Crystal record: CsGeH (P21/m)

CsGeH was modelled from KSnH (P21/m; itself a constructed crystal) by replacing K by Cs, then replacing Sn by Ge.

The geometry is from PBEsol (VASP, 520 eV cutoff) under symmetry constraints. Single-point runs followed with the hybrid HSE06 (VASP). Values from the machine-learned potential PET-MAD-S 1.6 and r2SCAN (GPAW) follow a separate relaxation.

Computing times, on virtual CPUs of a shared AMD EPYC server
Method | k-points | One run
PBEsol (VASP) | 5×5×4 | not given
r2SCAN (GPAW) | 5×5×4 | 1.8 min on 2 CPUs
LMBJ (VASP) | 5×5×4 | not given
HSE06 (VASP) | 3×3×2 | not given
HSE03 (VASP) | 3×3×2 | not given
PET-MAD-S 1.6 | n/a | under 1 s on 1 CPU
One run is the wall time to compute the 6-atom cell from scratch, at fixed geometry with those k-points, plus any analysis of its bands, orbitals and charges, which differs between methods.

Monoclinic, P21/m (No. 11), with a = 5.380 Å, b = 4.211 Å, c = 7.525 Å, β = 109.3°
H 2e (0.860, 1/4, 0.085)
Cs 2e (0.162, 3/4, 0.303)
Ge 2e (0.573, 1/4, 0.110)

Cs has 3 H at 2.83 to 2.88 Å.

Property | PBEsol | HSE06 | PET-MAD-S 1.6 | r2SCAN
Band gap (eV) | 0.36 | 0.94 | n/a | 0.65
Formation energy (eV/atom) | −0.199 | n/a | −0.231 | −0.224
Volume per atom (Å³) | 26.82 | n/a | 28.08 | 28.29
Bulk modulus (GPa) | 13 | n/a | 13 | n/a
Harmonic-mean electron mass (m_e) | 0.192 | n/a | n/a | 0.214
Harmonic-mean hole mass (m_e) | 0.90 | n/a | n/a | 1.08
Shear modulus (GPa) | 7 | n/a | 9 | n/a
Debye temperature from elasticity (K) | 141 | n/a | 159 | n/a
Highest TO phonon at Γ (cm⁻¹) | 1694 | n/a | 1732 | 1769

In PBEsol the gap is indirect; the valence edge is mainly Ge p; the conduction edge is mainly Ge s and Ge p.

At 0 K, PBEsol finds no imaginary vibration at the zone centre, though r2SCAN finds almost no stiffness against one strain.